Relaxed structures: amorphous SiO2/HfO2 with an oxide layer of 75% Mo and 25% Y

Each slab has the added oxide between SiO2 below and HfO2 above. Learned potentials melted, quenched and relaxed it. DFT then relaxed only its middle, for up to 12 steps.

A slab (Hf24Mo6O117Si24Y2), relaxed in r2SCAN:
173
Lattice="10.5 0 0 0 10.5 0 0 0 30" pbc="T T F"
O 9.397 2.346 5.007
O 0.727 4.237 5.04
O 8.346 4.826 5.014
Si 9.644 3.925 5.409
O 1.41 1.772 5.476
O 10.32 10.194 5.498
O 6.551 6.678 5.62
O 3.377 3.662 5.684
Si 10.37 1.303 5.793
Si 1.814 3.294 5.887
O 2.364 9.515 6.002
Si 7.235 5.285 6.13
O 4.699 8.564 6.226
O 6.019 4.172 6.275
O 4.219 6.012 6.545
Si 0.819 9.331 6.452
Si 5.361 7.169 6.612
Si 4.443 4.417 6.668
O 0.429 7.787 6.781
O 9.6 4.135 6.995
Si 3.451 9.07 7.13
O 9.992 1.498 7.374
O 1.483 3.366 7.485
O 7.773 5.666 7.64
O 2.749 7.837 7.968
O 0.869 9.965 7.952
Si 0.24 4.218 8.114
Si 1.226 7.245 8.129
O 5.928 7.349 8.14
O 4.053 10.207 8.133
O 4.112 3.984 8.193
O 0.948 5.666 8.225
Si 10.428 0.563 8.628
Si 7.144 6.557 8.851
O 9.014 0.014 9.195
O 10 3.676 9.442
O 0.706 7.799 9.547
Si 4.67 0.07 9.576
O 6.245 0.522 9.566
O 8.191 7.581 9.571
Si 3.666 4.209 9.707
O 0.87 1.188 9.802
O 6.543 5.627 10.038
O 3.612 1.185 10.098
O 2.293 3.4 10.071
Si 7.778 0.439 10.186
O 3.432 5.757 10.173
Si 2.181 1.839 10.485
O 4.492 9.316 10.581
O 8.217 1.939 10.676
O 4.803 3.569 10.666
Si 9.279 3.215 10.846
Si 0.858 7.898 11.139
Si 8.326 8.127 11.125
O 7.729 9.651 11.218
O 8.471 4.517 11.377
Si 7.183 5.452 11.533
O 1.927 9.088 11.516
Si 3.076 6.16 11.726
O 9.864 8.194 11.659
O 1.487 6.524 11.78
O 10.393 2.864 11.913
Si 3.535 9.045 11.856
O 7.569 6.971 12.016
O 2.211 1.683 12.144
O 3.855 7.495 12.239
Si 4.792 3.846 12.254
O 6.155 4.68 12.556
O 3.508 4.837 12.594
O 3.841 10.245 12.938
O 4.647 2.401 12.994
Si 3.445 1.302 13.209
Y 0.607 2.434 13.808
O 9.726 0.795 14.116
O 9.564 4.052 14.488
O 5.378 6.536 14.492
O 2.713 1.595 14.614
O 0.183 6.478 15.088
O 2.821 7.63 15.184
O 7.724 9.806 15.152
O 4.011 4.19 15.402
O 0.143 8.921 15.371
Mo 5.35 5.311 15.639
Mo 9.807 10.455 15.673
O 6.818 4.103 15.8
Mo 10.342 4.882 15.799
O 1.183 3.631 15.896
Mo 1.505 7.616 16.224
O 0.554 0.866 16.447
O 8.283 1.873 16.411
O 7.181 7.482 16.501
O 5.342 2.029 16.713
Y 3.035 2.561 16.675
Mo 7.101 9.163 16.682
Mo 6.92 2.708 17.036
O 9.115 5.037 17.073
O 5.461 9.807 17.062
O 1.566 6.011 17.153
O 5.101 5.936 17.26
O 8.793 9.989 17.291
O 1.826 8.895 17.374
O 3.159 1.356 18.636
O 7.001 3.809 18.551
O 3.403 3.978 18.643
O 7.01 1.281 18.805
O 7.084 9.137 18.87
O 0.076 3.992 18.975
O 10.459 1.201 19.091
O 7.006 6.264 19.128
O 10.42 6.502 19.068
O 10.451 9.228 19.107
O 3.536 9.388 19.148
Hf 8.835 5.206 19.202
Hf 1.705 5.28 19.244
Hf 5.116 5.313 19.242
O 3.453 6.506 19.173
Hf 1.682 10.32 19.248
Hf 5.307 10.279 19.163
Hf 8.822 10.38 19.372
Hf 3.431 2.542 20.331
Hf 6.956 2.527 20.47
Hf 0.025 2.612 20.474
O 5.232 3.685 20.496
Hf 7.039 7.726 20.534
O 8.646 3.688 20.566
Hf 10.472 7.821 20.573
Hf 3.509 7.911 20.581
O 1.825 3.72 20.688
O 5.368 8.932 20.697
O 5.186 1.15 20.771
O 8.683 8.947 20.831
O 1.733 8.956 20.787
O 1.802 1.161 20.902
O 8.624 1.187 20.961
O 1.67 6.424 20.974
O 5.233 6.429 20.981
O 8.757 6.396 20.98
O 3.472 2.308 22.614
O 6.972 2.309 22.614
O 10.466 2.311 22.616
O 3.471 7.559 22.626
O 6.973 7.561 22.627
O 10.465 7.563 22.628
O 3.474 5.034 22.817
O 6.976 5.034 22.819
O 10.474 5.036 22.822
O 3.473 10.281 22.811
O 6.974 10.281 22.814
O 10.473 10.283 22.814
Hf 1.723 0.897 23.097
Hf 5.225 0.896 23.097
Hf 8.723 0.899 23.1
Hf 1.724 6.149 23.111
Hf 5.226 6.148 23.111
Hf 8.723 6.152 23.114
Hf 3.474 3.559 24.2
Hf 6.975 3.558 24.202
Hf 10.474 3.56 24.203
Hf 3.474 8.814 24.206
Hf 6.974 8.814 24.209
Hf 10.473 8.816 24.21
O 1.723 2.266 24.568
O 5.224 2.265 24.569
O 8.722 2.266 24.574
O 1.727 4.706 24.634
O 5.224 4.705 24.633
O 8.725 4.707 24.635
O 1.721 7.52 24.581
O 5.223 7.519 24.583
O 8.721 7.52 24.589
O 1.725 9.961 24.628
O 5.223 9.961 24.629
O 8.724 9.963 24.631

A slab (Hf24Mo6O117Si24Y2), relaxed in r2SCAN:
173
Lattice="10.5 0 0 0 10.5 0 0 0 30" pbc="T T F"
O 9.19 0.723 5.075
O 6.332 1.3 5.054
O 3.861 0.31 5.218
O 1.359 10.039 5.301
O 3.289 8.157 5.481
O 3.444 5.372 5.634
Si 7.74 1.018 5.829
Si 10.483 0.13 5.946
Si 4.929 1.329 5.908
Si 2.856 9.693 5.864
O 4.402 2.863 5.988
Si 3.821 6.833 6.26
O 5.456 6.79 6.277
O 7.414 4.981 6.547
O 1.947 3.514 6.633
Si 3.469 4.04 6.583
O 8.003 7.577 6.643
O 7.447 10.14 6.61
O 0.426 1.409 6.816
O 7.867 2.301 6.815
O 9.841 3.925 6.781
O 9.927 9.384 6.819
Si 6.879 6.454 6.972
Si 0.567 2.962 7.207
Si 8.284 3.799 7.243
Si 8.409 9.022 7.248
O 5.157 0.792 7.442
O 3.045 9.826 7.494
O 3.082 6.84 7.739
O 3.98 4.497 8.088
O 5.314 8.679 8.262
Si 4.472 10.071 8.267
O 6.716 6.516 8.591
O 0.556 2.949 8.826
O 8.104 3.951 8.835
O 8.279 9.181 8.84
Si 3.348 5.797 8.902
O 8.144 1.392 9.408
Si 5.69 7.462 9.371
O 1.996 5.538 9.7
O 2.993 2.704 9.8
O 5.803 2.652 9.761
Si 7.45 2.807 9.831
O 4.389 6.607 9.827
O 4.24 10.463 9.835
Si 8.128 10.367 9.957
Si 1.394 2.689 10.174
O 6.626 10.083 10.454
Si 4.399 2.901 10.574
O 0.931 1.261 10.753
O 6.464 7.565 10.78
Si 1.393 5.423 11.22
O 9.23 10.252 11.157
O 1.091 3.813 11.312
O 4.544 4.344 11.268
O 7.797 3.054 11.391
Mo 5.214 0.21 11.524
O 0.156 6.347 11.54
O 4.278 1.794 11.782
Si 0.132 0.41 11.861
O 7.599 5.423 12.25
O 2.611 5.832 12.241
Si 6.71 6.786 12.175
O 0.858 9.588 12.322
Si 4.084 5.274 12.531
O 6.53 0.787 12.614
Y 9.979 8.028 12.628
O 4.752 9.421 12.583
Si 7.721 3.899 12.765
O 5.246 6.372 12.773
O 7.644 7.869 12.922
O 10.278 1.402 13.111
O 9 3.584 13.692
O 6.508 3.543 13.82
O 3.965 4.243 13.806
Y 6.716 9.585 13.958
O 9.006 9.617 14.153
Si 9.876 2.371 14.327
O 0.676 7.687 14.516
O 3.295 6.808 14.847
O 0.607 3.122 15.066
Mo 5.09 3.473 15.055
O 4.509 1.907 15.243
O 6.332 7.683 15.18
O 9.106 1.491 15.513
Mo 1.86 7.1 15.667
Mo 9.427 9.892 15.87
O 0.597 10.053 15.902
O 7.221 10.312 15.947
O 1.084 5.521 16.17
O 4.636 4.586 16.377
Si 0.768 3.926 16.465
O 8.802 8.164 16.553
O 6.473 3.032 16.793
Mo 6.899 7.826 16.799
O 2.29 8.233 17.031
Hf 7.576 1.408 17.151
O 2.048 3.413 17.265
O 9.821 3.896 17.27
O 6.489 6.237 17.434
O 5.685 8.908 17.458
O 9.153 10.45 17.742
Hf 5.589 4.399 18.215
O 3.792 5.273 18.727
O 6.631 0.569 18.752
O 8.374 2.374 18.813
O 7.891 4.813 18.871
O 4.334 2.833 18.99
O 0.549 7.725 18.961
Hf 2.413 8.811 18.999
O 0.6 5.01 19.057
O 7.668 8.113 19.087
O 0.532 2.61 19.168
Hf 2.431 3.76 19.181
Mo 9.485 3.97 19.193
O 4.191 7.825 19.164
Hf 9.566 9.098 19.271
O 3.823 10.311 19.445
Hf 5.692 9.235 19.519
O 0.99 10.184 19.514
O 5.896 5.383 20.17
Hf 7.556 1.385 20.493
Hf 4.393 1.459 20.49
Hf 4.109 6.348 20.486
Hf 7.608 6.494 20.454
O 9.193 0.102 20.567
Hf 0.455 1.286 20.559
Hf 0.667 6.434 20.551
O 9.372 5.294 20.696
O 2.451 2.258 20.85
O 2.382 5.206 20.802
O 2.328 7.836 20.896
O 5.94 0.072 21.017
O 6.023 2.65 20.996
O 9.34 2.707 20.988
O 5.956 7.785 21.02
O 9.431 7.822 20.979
O 0.665 1.433 22.632
O 4.162 1.434 22.634
O 7.664 1.433 22.633
O 0.666 6.684 22.636
O 4.163 6.683 22.637
O 7.661 6.685 22.637
O 0.663 3.955 22.825
O 4.163 3.956 22.829
O 7.664 3.956 22.828
O 0.663 9.205 22.827
O 4.166 9.208 22.826
O 7.662 9.205 22.83
Hf 2.413 2.837 23.117
Hf 5.913 2.838 23.118
Hf 9.413 2.837 23.117
Hf 2.414 8.088 23.12
Hf 5.912 8.086 23.123
Hf 9.413 8.087 23.122
Hf 0.664 0.172 24.213
Hf 4.165 0.172 24.215
Hf 7.664 0.171 24.216
Hf 0.664 5.421 24.215
Hf 4.163 5.421 24.218
Hf 7.663 5.421 24.216
O 2.412 1.461 24.59
O 5.914 1.456 24.585
O 9.413 1.457 24.586
O 2.411 4.27 24.644
O 5.914 4.266 24.647
O 9.414 4.268 24.645
O 2.413 6.712 24.593
O 5.91 6.707 24.593
O 9.414 6.708 24.59
O 2.415 9.522 24.643
O 9.414 9.518 24.648
O 5.912 9.515 24.652

A slab (Hf24Mo6O117Si24Y2), relaxed in r2SCAN:
173
Lattice="10.5 0 0 0 10.5 0 0 0 30" pbc="T T F"
O 3.067 4.83 5.036
O 4.667 7.1 5.104
O 5.625 4.54 5.156
O 2.52 8.545 5.231
O 5.421 1.825 5.417
O 1.335 2.779 5.446
O 4.965 9.688 5.549
O 0.708 10.421 5.488
Si 4.436 5.567 5.55
O 0.04 7.7 5.566
O 9.241 5.176 5.676
Si 4.02 8.399 5.84
O 3.071 0.876 5.937
O 7.597 3.036 5.915
Si 1.106 8.886 5.949
Si 5.995 3.208 6.021
Si 1.522 1.25 6.051
Si 2.011 4.146 6.078
Si 4.64 0.647 6.182
Si 10.241 6.297 6.344
O 1.077 5.396 6.532
Si 8.636 4.002 6.646
O 4.352 5.691 7.171
O 9.753 3.099 7.387
O 2.792 3.655 7.431
O 5.402 3.393 7.545
O 3.855 8.33 7.47
O 1.115 1.322 7.596
O 1.316 8.785 7.575
O 5.012 0.699 7.767
O 7.817 4.798 7.802
O 9.558 6.74 7.763
Si 4.153 4.334 8.03
Si 10.461 2.067 8.405
Si 2.661 8.774 8.492
Si 8.626 5.834 8.732
O 9.28 1.027 8.836
Si 5.012 0.265 9.342
O 3.399 9.983 9.295
O 6.739 0.002 9.434
O 2.298 7.476 9.431
O 0.675 2.86 9.616
O 9.587 4.891 9.586
O 4.161 4.951 9.555
Si 8.256 0.369 9.921
O 7.596 6.373 9.893
O 4.598 1.753 10.018
O 4.995 7.641 10.393
O 9.09 9.52 10.449
Si 0.129 4.108 10.496
Si 4.434 6.094 10.698
O 1.151 5.306 10.805
Si 1.748 6.8 10.79
O 8.2 1.42 11.146
O 4.983 10.175 11.143
O 7.521 3.96 11.161
Si 7.225 5.528 11.275
O 0.708 7.929 11.355
O 5.639 5.569 11.625
O 3.124 6.436 11.596
Si 5.306 8.664 11.602
Si 10.084 9.072 11.639
Mo 3.932 1.637 11.736
O 2.658 2.725 11.659
O 9.94 3.428 11.794
Si 8.416 2.83 11.922
O 0.337 10.429 12.233
O 6.707 8.492 12.368
O 7.986 6.228 12.538
O 5.097 2.353 12.781
O 4.23 8.414 12.916
O 9.257 8.526 12.899
O 2.981 0.367 13.004
Si 7.898 7.715 13.182
O 7.991 2.595 13.429
Mo 0.945 0.524 13.887
O 1.159 2.178 13.951
Mo 3.864 9.596 14.209
O 5.207 0.15 14.33
Y 6.451 2.153 14.724
O 7.722 7.783 14.771
O 2.078 9.803 14.961
O 10.276 0.225 15.155
O 4.667 3.519 15.4
O 4.175 8.753 15.839
O 0.993 4.766 15.913
O 7.753 2.754 16.22
O 8.809 5.857 16.221
Si 8.265 7.388 16.282
O 5.885 0.14 16.821
O 6.337 5.065 16.777
O 9.546 8.234 16.89
Mo 4.831 4.215 17
Y 0.672 9.662 17.07
Hf 8.323 4.237 17.231
O 6.943 7.586 17.214
O 2.289 2.651 17.336
Mo 1.375 4.226 17.44
O 3.21 5.038 17.384
Mo 4.578 9.728 17.447
O 2.938 0.002 17.501
O 10.17 3.327 17.779
O 5.322 2.737 17.876
O 4.78 8.411 18.643
O 0.796 5.545 18.808
O 0.794 0.616 18.916
O 0.927 8.498 18.886
O 5.218 5.538 18.982
O 8.234 5.819 19.011
Hf 2.821 1.661 19.143
O 7.932 3.231 19.077
Hf 6.507 7.171 19.134
O 4.724 0.451 19.157
O 8.075 0.774 19.31
O 8.224 8.384 19.287
Hf 9.887 7.304 19.375
Hf 9.794 2.024 19.532
Hf 6.294 1.974 19.621
O 1.429 3.016 19.777
O 4.124 2.922 20.017
Hf 1.138 9.719 20.633
Hf 8.047 4.627 20.696
Hf 1.024 4.708 20.722
Hf 4.699 4.709 20.696
O 6.257 8.637 20.703
Hf 8.104 9.794 20.714
Hf 4.524 9.653 20.792
O 9.746 3.487 20.904
O 2.849 8.665 20.853
O 2.748 0.701 20.998
O 6.394 3.431 20.998
O 9.94 8.651 20.974
O 2.848 5.521 21.109
O 9.901 6.022 21.083
O 6.319 0.665 21.204
O 9.895 0.717 21.154
O 6.456 6.002 21.151
O 1.112 4.791 22.82
O 4.609 4.789 22.821
O 8.109 4.79 22.819
O 1.111 10.041 22.818
O 4.609 10.039 22.819
O 8.111 10.04 22.816
O 1.112 2.068 23.012
O 4.612 2.067 23.013
O 8.111 2.067 23.012
O 1.112 7.317 23.013
O 4.611 7.316 23.016
O 8.112 7.316 23.012
Hf 2.861 0.954 23.303
Hf 6.361 0.954 23.302
Hf 9.861 0.955 23.301
Hf 2.86 6.203 23.305
Hf 6.361 6.203 23.304
Hf 9.862 6.204 23.303
Hf 1.112 3.539 24.402
Hf 4.612 3.539 24.404
Hf 8.111 3.539 24.403
Hf 1.111 8.791 24.403
Hf 4.612 8.789 24.403
Hf 8.112 8.79 24.4
O 2.862 2.392 24.827
O 6.361 2.393 24.827
O 9.861 2.392 24.826
O 2.858 4.834 24.779
O 6.361 4.835 24.779
O 9.861 4.833 24.776
O 2.861 7.643 24.828
O 6.363 7.644 24.826
O 9.861 7.643 24.828
O 2.859 10.084 24.776
O 6.362 10.085 24.776
O 9.86 10.084 24.773

A slab (Hf24Mo6O117Si24Y2), relaxed in r2SCAN:
173
Lattice="10.5 0 0 0 10.5 0 0 0 30" pbc="T T F"
O 4.816 9.271 5.04
O 5.303 1.534 5.167
O 2.946 6.941 5.264
O 7.318 10.379 5.252
O 1.127 8.597 5.355
O 5.71 4.229 5.468
Si 5.718 0.02 5.614
O 1.994 0.681 5.684
O 5.503 6.865 5.748
O 0.053 6.23 5.831
Si 4.252 7.87 5.756
Si 1.434 7.113 5.949
Si 5.011 2.874 6.049
O 3.381 3.003 6.015
O 7.854 5.862 5.966
O 9.991 10.393 5.958
O 0.699 2.908 6.124
O 8.59 2.023 6.241
Si 1.025 9.971 6.183
Si 8.499 0.38 6.264
Si 6.28 5.552 6.255
Si 2.096 2.129 6.44
Si 9.253 5.872 6.799
Si 9.8 2.844 6.971
O 5.594 0.103 7.237
O 3.852 8.416 7.223
O 9.397 4.352 7.337
O 5.571 2.79 7.593
O 1.685 7.072 7.569
O 1.512 9.627 7.713
O 8.112 10.235 7.707
O 6.005 5.307 7.856
O 2.183 1.842 8.044
O 9.069 6.907 8.062
Si 2.499 8.381 8.105
O 10.091 1.973 8.308
Si 6.66 10.375 8.419
Si 5.738 3.947 8.732
O 6.445 8.853 8.929
Si 0.957 1.876 9.144
O 7.131 3.639 9.541
Si 9.455 6.701 9.632
O 6.542 0.849 9.696
O 2.634 8.226 9.734
O 4.649 4.351 9.892
O 1.225 3.193 10.019
O 9.91 5.183 9.99
O 5.365 6.821 10.03
O 0.619 0.634 10.128
Si 6.622 7.8 10.108
O 0.153 7.647 10.204
O 1.931 5.708 10.337
O 8.049 7.071 10.288
Si 0.785 4.6 10.659
Si 1.675 7.272 10.693
Si 5.05 5.546 10.999
O 4.371 0.775 11.142
Si 5.992 1.104 11.208
Si 7.148 3.727 11.173
O 6.567 8.582 11.527
Si 0.049 0.119 11.569
O 6.041 2.635 11.643
O 6.538 5.146 11.63
O 9.183 9.735 11.643
O 8.522 3.423 11.899
O 1.436 9.896 12.078
O 0.588 4.36 12.24
O 6.916 0.386 12.326
O 4.284 6.025 12.291
O 1.79 7.357 12.305
Mo 3.221 10.389 12.305
O 4.08 8.93 12.405
Si 7.715 9.442 12.396
O 10.373 1.35 12.59
Hf 9.942 3.101 13.191
Y 5.486 7.49 13.546
O 7.662 8.649 13.746
O 3.322 0.675 13.789
Si 2.156 7.184 13.877
O 1.857 5.664 14.448
O 3.541 7.594 14.498
O 0.96 8.136 14.653
O 5.315 9.55 14.656
O 8.516 3.01 14.83
O 0.734 3.157 14.87
Mo 0.984 4.686 15.742
O 9.922 5.329 15.817
O 6.167 6.921 15.758
O 6.272 1.526 15.99
Mo 5.815 10.18 16.145
Mo 7.932 2.26 16.31
Mo 0.782 8.259 16.485
O 7.251 9.384 16.681
O 8.953 0.981 16.795
O 1.52 6.829 17.037
O 9.684 8.339 17.237
O 1.589 9.619 17.298
O 1.551 4.229 17.366
Mo 6.398 6.394 17.386
O 4.604 9.829 17.36
O 5.21 5.035 17.497
O 8.052 5.866 17.526
O 7.755 3.316 17.71
O 6.158 7.767 18.649
Y 8.482 9.645 18.637
O 6.621 0.273 19.163
O 10.282 0.271 19.234
O 3.151 3.246 19.236
O 10.22 3.189 19.165
O 10.242 5.742 19.232
O 3.277 0.53 19.278
Hf 8.611 4.498 19.276
O 3.093 5.767 19.291
O 3.204 8.5 19.304
Hf 1.628 9.851 19.403
Hf 1.42 4.362 19.473
Hf 4.704 4.53 19.461
O 6.665 5.309 19.531
Hf 4.864 9.643 19.488
O 8.422 8.044 20.251
O 8.208 2.893 20.523
O 5.197 2.873 20.573
O 1.125 8.243 20.559
Hf 10.142 1.738 20.661
Hf 3.227 1.88 20.749
Hf 6.694 6.947 20.728
Hf 3.118 7.094 20.743
Hf 6.754 1.532 20.781
Hf 10.114 6.965 20.794
O 5.09 8.197 20.941
O 1.405 2.922 20.971
O 1.505 0.44 21.182
O 4.926 0.387 21.219
O 8.478 0.444 21.241
O 8.489 5.63 21.221
O 1.423 5.717 21.226
O 4.813 5.688 21.198
O 3.19 1.586 22.858
O 6.686 1.582 22.86
O 10.19 1.581 22.865
O 3.192 6.835 22.866
O 6.688 6.832 22.869
O 10.187 6.831 22.869
O 3.185 4.309 23.061
O 6.686 4.308 23.06
O 10.191 4.305 23.06
O 3.186 9.56 23.064
O 6.689 9.555 23.059
O 10.187 9.556 23.056
Hf 1.436 0.172 23.345
Hf 4.939 0.169 23.347
Hf 8.437 0.171 23.346
Hf 1.437 5.42 23.353
Hf 4.936 5.422 23.354
Hf 8.439 5.421 23.351
Hf 3.187 2.833 24.446
Hf 6.685 2.834 24.444
Hf 10.188 2.835 24.447
Hf 10.188 8.088 24.448
Hf 3.187 8.085 24.45
Hf 6.688 8.083 24.451
O 1.445 1.539 24.819
O 4.939 1.539 24.818
O 8.43 1.543 24.816
O 1.444 6.792 24.823
O 4.938 6.789 24.828
O 8.439 6.791 24.824
O 1.435 3.979 24.879
O 4.933 3.98 24.874
O 8.439 3.982 24.871
O 1.433 9.233 24.873
O 4.939 9.229 24.872
O 8.438 9.233 24.872

A slab (Hf24Mo6O117Si24Y2), relaxed in r2SCAN:
173
Lattice="10.5 0 0 0 10.5 0 0 0 30" pbc="T T F"
O 3.835 1.949 5.053
O 5.42 7.312 5.051
O 4.566 9.791 5.135
O 7.179 9.641 5.213
O 4.214 4.76 5.3
O 2.009 0.063 5.486
O 0.617 8.298 5.543
O 9.753 10.49 5.545
O 2.869 7.014 5.59
Si 5.799 8.831 5.618
Si 3.579 0.453 5.696
O 0.619 5.64 5.679
Si 4.319 6.324 5.795
O 7.817 1.751 5.902
Si 3.627 3.347 5.899
Si 8.202 0.136 6.025
Si 0.658 9.84 6.041
O 2.006 3.444 6.076
Si 1.352 7.005 6.139
O 9.778 3.491 6.187
Si 0.667 4.243 6.509
Si 8.435 2.931 6.887
O 5.976 8.555 7.211
O 3.978 0.544 7.274
O 4.425 3.103 7.294
O 7.401 4.099 7.41
O 4.625 6.351 7.398
O 0.725 9.852 7.65
O 8.092 10.269 7.619
O 1.272 7.04 7.772
Si 4.677 1.736 8.133
O 0.771 4.534 8.107
Si 5.634 7.336 8.224
O 8.822 2.155 8.254
O 6.238 1.427 8.457
Si 7.788 0.97 8.668
O 6.863 6.361 8.673
Si 7.033 4.752 8.882
Si 1.144 5.886 8.911
Si 1.151 9.709 9.179
O 2.535 8.896 9.419
O 3.878 1.828 9.512
O 5.03 8.058 9.531
O 5.691 4.183 9.645
O 2.54 5.755 9.715
O 1.44 0.68 9.779
O 8.226 4.401 9.95
O 10.493 6.183 10.018
O 10.392 9.108 10.045
O 8.113 0.718 10.205
Si 3.828 8.724 10.393
Si 4.051 1.332 11.032
O 4.293 10.191 11.008
Si 5.338 4.017 11.25
Si 2.915 6.021 11.28
Si 1.322 0.911 11.383
Si 8.936 1.196 11.526
O 10.464 1.767 11.517
O 3.418 7.56 11.469
O 5.122 2.426 11.624
Si 8.164 4.138 11.559
Si 10.481 6.176 11.642
O 4.051 4.923 11.659
Si 10.236 9.181 11.683
O 2.683 1.605 11.875
O 8.217 2.573 12.017
O 6.665 4.579 12.036
O 1.508 5.836 12.12
O 1.119 9.956 12.123
O 9.398 5.043 12.21
O 10.051 7.655 12.185
O 9.06 10.201 12.219
O 5.269 8.364 13.536
O 1.461 3.543 14.153
O 9.698 6.515 14.92
O 9.235 2.284 15.057
O 3.854 4.806 15.111
O 7.364 8.487 15.05
Y 10.095 4.325 15.214
Mo 5.219 8.658 15.183
O 3.381 8.916 15.298
O 3.528 1.932 15.358
Mo 2.632 3.623 15.48
O 7.239 5.481 15.491
Mo 8.147 7 15.633
O 5.454 10.473 15.929
O 5.294 7.221 16.214
O 0.684 8.994 16.212
O 6.067 2.655 16.366
O 0.77 1.479 16.577
O 1.405 4.344 16.56
Mo 4.793 1.534 16.689
Mo 9.594 1.742 16.734
Mo 2.248 8.946 16.832
Y 5.465 4.972 16.928
O 8.632 0.304 17.195
O 9.18 3.595 17.192
O 3.04 0.078 17.276
O 3.78 3.368 17.345
O 8.395 7.199 17.341
O 2.728 7.291 17.302
O 4.865 1.354 18.513
O 6.916 5.021 18.746
O 4.398 5.534 18.845
O 9.837 1.86 18.895
O 1.875 9.023 18.944
O 7.33 1.95 19.13
O 4.374 8.888 19.11
O 9.717 8.96 19.077
O 2.186 1.965 19.206
Hf 8.551 3.68 19.228
O 1.868 5.464 19.194
O 9.501 5.524 19.201
O 7.191 8.977 19.164
Hf 8.513 0.157 19.344
Hf 3.065 3.829 19.256
Hf 3.248 0.145 19.372
Hf 3.217 7.179 19.391
Hf 8.564 7.333 19.418
O 4.684 3.54 20.438
Hf 5.85 5.352 20.483
Hf 0.643 1.936 20.573
Hf 5.964 1.904 20.582
Hf 0.475 5.444 20.64
Hf 5.792 8.915 20.578
Hf 0.577 8.983 20.604
O 9.946 3.615 20.74
O 9.95 0.238 20.836
O 4.717 0.266 20.792
O 4.717 7.085 20.805
O 7.213 7.039 20.934
O 9.961 7.265 20.929
O 1.979 0.131 21.025
O 7.236 0.199 21.046
O 7.21 3.732 21.026
O 1.981 7.292 21.018
O 1.941 3.71 21.058
O 0.822 1.928 22.704
O 6.068 1.944 22.702
O 0.826 5.431 22.705
O 6.071 5.434 22.703
O 0.819 8.937 22.698
O 6.07 8.932 22.695
O 3.347 1.938 22.902
O 8.596 1.938 22.897
O 3.35 5.435 22.898
O 8.601 5.432 22.892
O 3.347 8.937 22.89
O 8.593 8.933 22.901
Hf 2.231 0.186 23.184
Hf 7.484 0.186 23.184
Hf 2.234 3.686 23.19
Hf 7.48 3.686 23.187
Hf 2.234 7.187 23.182
Hf 7.483 7.181 23.183
Hf 4.818 1.938 24.288
Hf 10.068 1.933 24.286
Hf 4.819 5.437 24.288
Hf 10.067 5.432 24.285
Hf 4.817 8.936 24.278
Hf 10.07 8.933 24.283
O 0.861 0.181 24.658
O 3.67 0.184 24.709
O 6.11 0.188 24.651
O 8.921 0.187 24.711
O 0.861 3.682 24.66
O 3.67 3.689 24.719
O 6.111 3.689 24.662
O 8.92 3.686 24.714
O 0.861 7.188 24.652
O 3.671 7.19 24.709
O 6.111 7.186 24.655
O 8.921 7.179 24.711
